Relaxed structures from a DFT study of these cases:
- Cl in place of one Co atom 3.0 Å below the Co/Si-terminated CoSi(100) surface
- Cl in place of one Co atom 4.3 Å below the Co/Si-terminated CoSi(100) surface

They can include metastable forms, forms that only their symmetry keeps from distorting, and reference structures, such as a clean host or a free molecule. Many lattices were held, and may come from another functional. Learned potentials proposed many of the starting structures, and made any amorphous part.

A slab (1 Cl, 39 Co and 40 Si atoms), relaxed in rev-vdW-DF2 with the first 24 atoms held:
80
Lattice="8.833 0 0 0 8.833 0 0 0 23.3" pbc="T T F"
Co 3.776 1.568 5.5
Co 8.193 1.568 5.5
Co 3.776 5.985 5.5
Co 8.193 5.985 5.5
Si 2.903 3.722 5.555
Si 7.319 3.722 5.555
Si 2.903 8.139 5.555
Si 7.319 8.139 5.555
Si 1.514 1.514 6.374
Si 5.93 1.514 6.374
Co 0.64 3.776 6.428
Co 5.056 3.776 6.428
Si 1.514 5.93 6.374
Si 5.93 5.93 6.374
Co 0.64 8.193 6.428
Co 5.056 8.193 6.428
Co 2.848 2.848 7.708
Co 7.265 2.848 7.708
Co 2.848 7.265 7.708
Co 7.265 7.265 7.708
Si 3.722 0.695 7.763
Si 8.139 0.695 7.763
Si 3.722 5.111 7.763
Si 8.139 5.111 7.763
Co 1.579 0.632 8.633
Co 5.99 0.631 8.628
Si 0.69 2.894 8.563
Si 5.103 2.895 8.566
Co 1.576 5.046 8.634
Co 5.992 5.052 8.633
Si 0.688 7.307 8.565
Si 5.103 7.309 8.567
Co 3.773 1.557 9.923
Co 8.204 1.551 9.905
Co 3.777 5.975 9.924
Co 8.198 5.966 9.926
Si 2.906 3.712 9.98
Si 7.327 3.712 9.964
Si 2.901 8.128 9.978
Si 7.317 8.123 9.968
Si 1.51 1.514 10.788
Si 5.928 1.507 10.772
Co 0.648 3.765 10.834
Co 5.059 3.766 10.828
Si 1.512 5.914 10.794
Si 5.933 5.92 10.792
Co 0.639 8.173 10.817
Co 5.056 8.184 10.841
Co 7.257 2.823 12.071
Co 2.846 2.853 12.137
Co 2.835 7.245 12.128
Co 7.257 7.254 12.117
Si 3.731 0.69 12.199
Si 8.145 0.683 12.185
Si 3.735 5.101 12.193
Si 8.13 5.052 12.228
Co 1.572 0.634 12.981
Co 6.004 0.667 13.01
Si 0.668 2.921 13.038
Si 5.166 2.92 13.013
Co 5.992 5.087 13.024
Si 0.67 7.301 12.961
Si 5.109 7.321 13.004
Co 1.572 5.016 13.081
Co 3.723 1.604 14.331
Co 8.214 1.617 14.316
Co 3.736 5.986 14.34
Co 8.152 5.952 14.311
Si 2.974 3.762 14.447
Si 2.897 8.185 14.543
Si 7.295 8.153 14.535
Si 5.951 1.626 15.136
Co 5.165 3.805 15.111
Si 7.552 3.761 15.063
Si 1.505 6.128 15.116
Co 0.638 8.199 15.059
Co 5.099 8.236 15.099
Si 1.508 1.464 15.151
Si 5.917 6.031 15.159
Cl 8.144 3.818 17.138

A slab (1 Cl, 39 Co and 40 Si atoms), relaxed in rev-vdW-DF2 with the first 24 atoms held:
80
Lattice="8.833 0 0 0 8.833 0 0 0 23.3" pbc="T T F"
Co 3.776 1.568 5.5
Co 8.193 1.568 5.5
Co 3.776 5.985 5.5
Co 8.193 5.985 5.5
Si 2.903 3.722 5.555
Si 7.319 3.722 5.555
Si 2.903 8.139 5.555
Si 7.319 8.139 5.555
Si 1.514 1.514 6.374
Si 5.93 1.514 6.374
Co 0.64 3.776 6.428
Co 5.056 3.776 6.428
Si 1.514 5.93 6.374
Si 5.93 5.93 6.374
Co 0.64 8.193 6.428
Co 5.056 8.193 6.428
Co 2.848 2.848 7.708
Co 7.265 2.848 7.708
Co 2.848 7.265 7.708
Co 7.265 7.265 7.708
Si 3.722 0.695 7.763
Si 8.139 0.695 7.763
Si 3.722 5.111 7.763
Si 8.139 5.111 7.763
Co 1.576 0.634 8.632
Co 5.991 0.632 8.63
Si 0.688 2.893 8.565
Si 5.105 2.893 8.566
Co 1.575 5.044 8.634
Co 5.993 5.049 8.632
Si 0.689 7.307 8.564
Si 5.102 7.309 8.565
Co 3.775 1.553 9.922
Co 8.197 1.556 9.918
Co 3.773 5.971 9.922
Co 8.199 5.967 9.924
Si 2.908 3.709 9.973
Si 7.325 3.711 9.974
Si 2.9 8.126 9.975
Si 7.317 8.125 9.965
Si 1.512 1.509 10.785
Si 5.93 1.506 10.782
Co 0.651 3.766 10.844
Co 5.061 3.76 10.825
Si 1.514 5.912 10.794
Si 5.927 5.92 10.782
Co 0.639 8.174 10.817
Co 5.052 8.182 10.834
Co 2.858 2.846 12.125
Co 7.266 2.833 12.114
Co 2.819 7.24 12.127
Co 7.247 7.256 12.104
Si 3.726 0.673 12.201
Si 8.139 0.669 12.189
Si 3.723 5.098 12.189
Si 8.148 5.079 12.204
Co 1.574 0.625 12.979
Co 5.99 0.658 13.016
Si 0.709 2.892 13.024
Si 5.135 2.898 13.001
Co 5.99 5.077 13.006
Si 0.672 7.302 12.968
Si 5.103 7.317 12.998
Co 1.569 5.007 13.138
Co 3.706 1.579 14.334
Co 8.203 1.607 14.306
Co 3.74 5.993 14.312
Co 8.144 5.977 14.293
Si 2.993 3.749 14.427
Si 7.397 3.765 14.496
Si 7.275 8.147 14.536
Si 2.857 8.13 14.583
Co 5.157 3.788 15.115
Co 0.611 8.178 15.06
Co 5.077 8.218 15.101
Si 1.5 1.438 15.16
Si 5.918 1.591 15.167
Si 5.903 6.021 15.16
Si 1.444 6.055 15.248
Cl 1.64 5.22 17.178

A slab (1 Cl, 39 Co and 40 Si atoms), relaxed in rev-vdW-DF2 with the first 24 atoms held:
80
Lattice="8.833 0 0 0 8.833 0 0 0 23.3" pbc="T T F"
Co 3.776 1.568 5.5
Co 8.193 1.568 5.5
Co 3.776 5.985 5.5
Co 8.193 5.985 5.5
Si 2.903 3.722 5.555
Si 7.319 3.722 5.555
Si 2.903 8.139 5.555
Si 7.319 8.139 5.555
Si 1.514 1.514 6.374
Si 5.93 1.514 6.374
Co 0.64 3.776 6.428
Co 5.056 3.776 6.428
Si 1.514 5.93 6.374
Si 5.93 5.93 6.374
Co 0.64 8.193 6.428
Co 5.056 8.193 6.428
Co 2.848 2.848 7.708
Co 7.265 2.848 7.708
Co 2.848 7.265 7.708
Co 7.265 7.265 7.708
Si 3.722 0.695 7.763
Si 8.139 0.695 7.763
Si 3.722 5.111 7.763
Si 8.139 5.111 7.763
Co 1.576 0.633 8.632
Co 5.991 0.631 8.63
Si 0.688 2.893 8.565
Si 5.104 2.893 8.565
Co 1.576 5.047 8.631
Co 5.993 5.05 8.632
Si 0.687 7.308 8.564
Si 5.103 7.309 8.566
Co 3.773 1.553 9.922
Co 8.195 1.553 9.919
Co 3.776 5.973 9.922
Co 8.196 5.968 9.925
Si 2.907 3.71 9.97
Si 7.324 3.711 9.972
Si 2.901 8.127 9.976
Si 7.314 8.124 9.971
Si 1.51 1.508 10.788
Si 5.928 1.508 10.779
Co 0.648 3.764 10.83
Co 5.06 3.763 10.824
Si 1.515 5.913 10.786
Si 5.93 5.919 10.787
Co 0.639 8.172 10.821
Co 5.054 8.178 10.837
Co 7.264 2.838 12.111
Co 2.856 2.851 12.121
Co 2.828 7.24 12.127
Co 7.249 7.249 12.12
Si 3.722 0.676 12.201
Si 8.139 0.672 12.184
Si 3.734 5.101 12.189
Si 8.146 5.075 12.21
Co 1.574 0.635 12.992
Co 5.989 0.653 13.003
Si 0.713 2.898 13.025
Si 5.134 2.895 12.999
Co 5.988 5.078 13.025
Si 0.668 7.301 12.962
Si 5.098 7.312 13.006
Co 1.572 5.016 13.073
Co 3.695 1.587 14.328
Co 8.218 1.602 14.289
Co 3.718 5.985 14.343
Co 8.155 5.955 14.324
Si 2.977 3.747 14.427
Si 7.401 3.74 14.501
Si 2.872 8.186 14.57
Si 7.274 8.161 14.552
Co 0.616 8.197 15.039
Si 5.925 1.583 15.148
Co 5.151 3.78 15.116
Si 1.498 6.122 15.12
Co 5.076 8.218 15.101
Si 5.898 6.026 15.175
Si 1.472 1.469 15.283
Cl 1.583 1.952 17.34

A slab (1 Cl, 39 Co and 40 Si atoms), relaxed in rev-vdW-DF2 with the first 24 atoms held:
80
Lattice="8.833 0 0 0 8.833 0 0 0 23.3" pbc="T T F"
Co 3.776 1.568 5.5
Co 8.193 1.568 5.5
Co 3.776 5.985 5.5
Co 8.193 5.985 5.5
Si 2.903 3.722 5.555
Si 7.319 3.722 5.555
Si 2.903 8.139 5.555
Si 7.319 8.139 5.555
Si 1.514 1.514 6.374
Si 5.93 1.514 6.374
Co 0.64 3.776 6.428
Co 5.056 3.776 6.428
Si 1.514 5.93 6.374
Si 5.93 5.93 6.374
Co 0.64 8.193 6.428
Co 5.056 8.193 6.428
Co 2.848 2.848 7.708
Co 7.265 2.848 7.708
Co 2.848 7.265 7.708
Co 7.265 7.265 7.708
Si 3.722 0.695 7.763
Si 8.139 0.695 7.763
Si 3.722 5.111 7.763
Si 8.139 5.111 7.763
Co 1.575 0.632 8.632
Co 5.992 0.629 8.632
Si 0.688 2.89 8.568
Si 5.105 2.893 8.564
Co 1.576 5.048 8.63
Co 5.994 5.049 8.63
Si 0.691 7.309 8.564
Si 5.103 7.311 8.568
Co 3.78 1.557 9.916
Co 8.196 1.552 9.924
Co 3.777 5.975 9.918
Co 8.197 5.969 9.918
Si 2.899 3.705 9.969
Si 7.315 3.706 9.978
Si 2.91 8.142 9.987
Si 7.319 8.125 9.972
Si 1.52 1.491 10.801
Si 5.927 1.503 10.787
Co 0.644 3.748 10.835
Co 5.052 3.756 10.828
Si 1.517 5.919 10.782
Si 5.928 5.923 10.782
Co 0.646 8.175 10.829
Co 5.055 8.19 10.839
Co 2.861 2.822 12.127
Co 7.237 2.832 12.128
Co 7.267 7.25 12.114
Co 2.843 7.264 12.126
Si 8.134 0.666 12.181
Si 3.738 5.1 12.173
Si 8.146 5.079 12.183
Si 3.757 0.709 12.29
Co 5.974 0.66 13.046
Si 5.034 2.847 13.02
Si 0.713 2.862 13.001
Co 1.586 5.049 12.982
Co 6 5.058 12.99
Si 0.697 7.306 12.99
Si 5.115 7.324 13.006
Co 1.597 0.644 13.062
Co 8.098 1.553 14.289
Co 3.738 5.958 14.287
Co 8.175 5.96 14.304
Si 2.936 3.694 14.441
Si 7.335 3.743 14.527
Si 2.895 8.109 14.544
Si 7.314 8.116 14.476
Si 5.881 1.679 15.122
Co 0.729 3.726 15.11
Co 5.083 3.813 15.055
Si 1.508 5.972 15.143
Si 5.911 5.989 15.143
Co 0.676 8.174 15.121
Si 1.311 1.527 15.233
Co 5.085 8.123 15.156
Cl 5.39 0.614 17.041

A slab (1 Cl, 39 Co and 40 Si atoms), relaxed in rev-vdW-DF2 with the first 24 atoms held:
80
Lattice="8.833 0 0 0 8.833 0 0 0 23.3" pbc="T T F"
Co 3.776 1.568 5.5
Co 8.193 1.568 5.5
Co 3.776 5.985 5.5
Co 8.193 5.985 5.5
Si 2.903 3.722 5.555
Si 7.319 3.722 5.555
Si 2.903 8.139 5.555
Si 7.319 8.139 5.555
Si 1.514 1.514 6.374
Si 5.93 1.514 6.374
Co 0.64 3.776 6.428
Co 5.056 3.776 6.428
Si 1.514 5.93 6.374
Si 5.93 5.93 6.374
Co 0.64 8.193 6.428
Co 5.056 8.193 6.428
Co 2.848 2.848 7.708
Co 7.265 2.848 7.708
Co 2.848 7.265 7.708
Co 7.265 7.265 7.708
Si 3.722 0.695 7.763
Si 8.139 0.695 7.763
Si 3.722 5.111 7.763
Si 8.139 5.111 7.763
Co 1.575 0.631 8.634
Co 5.992 0.629 8.631
Si 0.689 2.891 8.568
Si 5.105 2.894 8.564
Co 1.575 5.048 8.629
Co 5.993 5.049 8.631
Si 0.69 7.309 8.564
Si 5.103 7.31 8.566
Co 3.778 1.557 9.915
Co 8.198 1.553 9.925
Co 3.776 5.973 9.918
Co 8.195 5.968 9.921
Si 2.898 3.705 9.968
Si 7.316 3.707 9.977
Si 2.91 8.139 9.985
Si 7.319 8.125 9.97
Si 1.522 1.494 10.803
Si 5.926 1.506 10.779
Co 0.644 3.751 10.838
Co 5.052 3.756 10.832
Si 1.516 5.92 10.78
Si 5.927 5.921 10.784
Co 0.647 8.177 10.832
Co 5.055 8.187 10.834
Co 2.858 2.829 12.131
Co 7.236 2.829 12.122
Co 2.844 7.256 12.125
Co 7.262 7.256 12.115
Si 8.138 0.668 12.178
Si 3.732 5.095 12.172
Si 8.141 5.082 12.19
Si 3.756 0.714 12.269
Co 5.965 0.645 13.025
Si 5.038 2.849 13.026
Si 0.713 2.867 13.002
Co 1.57 5.056 12.986
Co 6.002 5.06 13.004
Si 0.688 7.305 12.984
Si 5.115 7.331 13.014
Co 1.62 0.647 13.073
Co 8.108 1.557 14.278
Co 3.76 5.966 14.278
Co 8.15 5.986 14.323
Si 2.931 3.706 14.446
Si 7.326 3.736 14.528
Si 2.879 8.073 14.516
Si 7.298 8.15 14.492
Si 5.84 1.648 15.095
Co 0.72 3.73 15.11
Co 5.08 3.807 15.078
Co 0.675 8.175 15.108
Si 1.315 1.536 15.236
Si 1.507 5.969 15.152
Si 5.903 5.994 15.15
Co 5.077 8.27 15.213
Cl 4.064 8.553 17.114

A slab (1 Cl, 39 Co and 40 Si atoms), relaxed in rev-vdW-DF2 with the first 24 atoms held:
80
Lattice="8.833 0 0 0 8.833 0 0 0 23.3" pbc="T T F"
Co 3.776 1.568 5.5
Co 8.193 1.568 5.5
Co 3.776 5.985 5.5
Co 8.193 5.985 5.5
Si 2.903 3.722 5.555
Si 7.319 3.722 5.555
Si 2.903 8.139 5.555
Si 7.319 8.139 5.555
Si 1.514 1.514 6.374
Si 5.93 1.514 6.374
Co 0.64 3.776 6.428
Co 5.056 3.776 6.428
Si 1.514 5.93 6.374
Si 5.93 5.93 6.374
Co 0.64 8.193 6.428
Co 5.056 8.193 6.428
Co 2.848 2.848 7.708
Co 7.265 2.848 7.708
Co 2.848 7.265 7.708
Co 7.265 7.265 7.708
Si 3.722 0.695 7.763
Si 8.139 0.695 7.763
Si 3.722 5.111 7.763
Si 8.139 5.111 7.763
Co 1.575 0.648 8.619
Co 5.99 0.634 8.626
Si 0.681 2.894 8.565
Si 5.108 2.9 8.567
Co 1.562 5.055 8.639
Co 5.999 5.054 8.65
Si 0.683 7.32 8.576
Si 5.107 7.305 8.56
Co 8.189 1.544 9.939
Co 3.793 1.558 9.917
Co 3.783 5.972 9.911
Si 2.906 8.134 9.94
Si 2.91 3.721 9.967
Si 7.307 3.699 9.97
Co 8.172 5.981 9.953
Si 7.293 8.091 9.984
Si 1.559 1.522 10.76
Si 5.942 1.486 10.803
Co 0.655 3.746 10.819
Co 5.053 3.765 10.837
Si 1.475 5.948 10.787
Si 5.962 5.979 10.849
Co 0.663 8.213 10.838
Co 5.055 8.181 10.839
Co 2.842 2.859 12.135
Co 7.24 2.87 12.139
Si 8.103 5.043 12.146
Co 2.874 7.263 12.059
Si 3.74 0.704 12.199
Si 8.289 0.892 12.216
Si 3.71 5.089 12.188
Cl 7.373 7.611 12.905
Co 1.601 0.702 13.046
Co 6.015 0.654 13.047
Si 5.099 2.895 13.014
Si 0.708 2.966 13.041
Co 1.563 5.117 13.015
Co 5.955 5.052 13.016
Si 4.976 7.301 12.998
Si 0.955 7.36 13.123
Co 3.72 1.591 14.34
Co 3.686 6.006 14.336
Co 8.146 6.043 14.253
Co 8.145 1.648 14.411
Si 2.875 3.773 14.554
Si 7.277 3.799 14.61
Si 2.912 8.207 14.665
Co 5.064 3.793 15.138
Co 0.663 3.866 15.127
Si 5.857 1.626 15.217
Si 1.485 1.666 15.223
Si 5.858 5.988 15.19
Co 5.105 8.183 15.168
Co 0.708 8.272 15.191
Si 1.463 6.036 15.26
Si 7.319 8.434 15.386

A slab (1 Cl, 39 Co and 40 Si atoms), relaxed in rev-vdW-DF2 with the first 24 atoms held:
80
Lattice="8.833 0 0 0 8.833 0 0 0 23.3" pbc="T T F"
Co 3.776 1.568 5.5
Co 8.193 1.568 5.5
Co 3.776 5.985 5.5
Co 8.193 5.985 5.5
Si 2.903 3.722 5.555
Si 7.319 3.722 5.555
Si 2.903 8.139 5.555
Si 7.319 8.139 5.555
Si 1.514 1.514 6.374
Si 5.93 1.514 6.374
Co 0.64 3.776 6.428
Co 5.056 3.776 6.428
Si 1.514 5.93 6.374
Si 5.93 5.93 6.374
Co 0.64 8.193 6.428
Co 5.056 8.193 6.428
Co 2.848 2.848 7.708
Co 7.265 2.848 7.708
Co 2.848 7.265 7.708
Co 7.265 7.265 7.708
Si 3.722 0.695 7.763
Si 8.139 0.695 7.763
Si 3.722 5.111 7.763
Si 8.139 5.111 7.763
Co 1.583 0.632 8.648
Si 0.689 2.896 8.565
Si 5.101 2.881 8.558
Co 5.986 5.029 8.606
Co 1.585 5.055 8.642
Si 0.701 7.318 8.575
Si 5.102 7.314 8.556
Co 5.982 0.605 8.669
Co 3.783 1.542 9.928
Co 8.187 1.561 9.916
Co 3.82 6.019 9.927
Co 8.202 5.958 9.909
Si 7.34 8.13 9.945
Si 2.895 3.725 9.975
Si 7.306 3.697 9.973
Si 2.962 8.16 10.033
Si 5.952 5.859 10.73
Si 1.493 1.523 10.786
Si 5.884 1.478 10.803
Co 0.626 3.768 10.831
Co 5.042 3.752 10.824
Si 1.511 5.927 10.795
Co 0.625 8.192 10.833
Co 7.242 7.25 12.028
Si 3.708 0.714 12.118
Co 7.242 2.835 12.127
Co 2.818 2.869 12.119
Co 2.767 7.276 12.126
Si 8.152 0.698 12.203
Si 3.713 5.117 12.209
Si 8.139 5.091 12.21
Cl 5.293 7.53 12.869
Co 1.558 0.658 13.004
Co 6.011 0.701 13
Si 0.674 2.903 13.008
Si 5.087 2.924 13.02
Co 5.99 5.038 13.016
Co 1.544 5.08 13.029
Si 0.659 7.336 13.022
Co 3.716 1.561 14.282
Co 8.124 1.571 14.347
Co 8.131 6.027 14.327
Co 3.659 5.918 14.416
Si 2.866 3.716 14.525
Si 2.851 8.145 14.512
Si 7.284 3.73 14.571
Si 7.333 8.214 14.834
Co 0.658 3.792 15.112
Co 0.693 8.234 15.148
Co 5.064 8.198 15.118
Si 1.472 1.595 15.171
Si 5.854 1.581 15.229
Co 5.071 3.777 15.161
Si 5.974 5.923 15.207
Si 1.451 6.018 15.214
Si 4.159 6.738 16.603

A slab (1 Cl, 39 Co and 40 Si atoms), relaxed in rev-vdW-DF2 with the first 24 atoms held:
80
Lattice="8.833 0 0 0 8.833 0 0 0 23.3" pbc="T T F"
Co 3.776 1.568 5.5
Co 8.193 1.568 5.5
Co 3.776 5.985 5.5
Co 8.193 5.985 5.5
Si 2.903 3.722 5.555
Si 7.319 3.722 5.555
Si 2.903 8.139 5.555
Si 7.319 8.139 5.555
Si 1.514 1.514 6.374
Si 5.93 1.514 6.374
Co 0.64 3.776 6.428
Co 5.056 3.776 6.428
Si 1.514 5.93 6.374
Si 5.93 5.93 6.374
Co 0.64 8.193 6.428
Co 5.056 8.193 6.428
Co 2.848 2.848 7.708
Co 7.265 2.848 7.708
Co 2.848 7.265 7.708
Co 7.265 7.265 7.708
Si 3.722 0.695 7.763
Si 8.139 0.695 7.763
Si 3.722 5.111 7.763
Si 8.139 5.111 7.763
Si 5.095 7.252 8.397
Co 5.993 0.622 8.643
Co 1.541 0.651 8.631
Si 0.686 2.888 8.574
Si 5.087 2.864 8.568
Co 5.975 5.022 8.649
Si 0.708 7.287 8.567
Co 1.579 5.047 8.659
Si 7.348 3.619 9.943
Si 7.48 8.13 9.894
Co 3.76 1.504 9.963
Co 8.183 1.522 9.961
Si 2.874 3.692 10
Co 8.211 5.938 9.967
Co 3.769 6.035 9.954
Si 2.784 8.181 10.03
Si 1.486 1.511 10.841
Cl 5.204 7.521 10.84
Si 5.868 1.501 10.858
Co 4.993 3.716 10.867
Co 0.634 3.754 10.869
Si 6.167 5.561 10.885
Si 1.515 5.911 10.852
Co 0.643 8.174 10.907
Si 3.727 0.655 12.241
Co 2.82 2.832 12.177
Co 7.232 2.859 12.167
Co 2.798 7.269 12.228
Co 7.269 7.282 12.195
Si 8.094 0.679 12.258
Si 3.701 5.083 12.274
Si 8.173 5.078 12.329
Co 1.553 0.659 13.087
Co 5.951 0.656 13.1
Si 0.676 2.893 13.061
Si 5.082 2.901 13.082
Co 1.553 5.077 13.095
Co 5.964 5.088 13.114
Si 0.656 7.328 13.096
Si 5.117 7.347 13.298
Co 3.702 1.579 14.392
Co 8.114 1.592 14.378
Co 3.69 5.981 14.408
Co 8.115 6.002 14.432
Si 2.864 3.734 14.607
Si 7.279 3.756 14.637
Si 2.88 8.18 14.651
Si 7.29 8.193 14.665
Si 1.447 1.6 15.245
Co 0.657 3.792 15.173
Co 5.063 3.804 15.192
Co 0.662 8.225 15.189
Si 5.865 1.625 15.287
Si 1.445 6.02 15.263
Co 5.089 8.244 15.327
Si 5.865 5.988 15.35
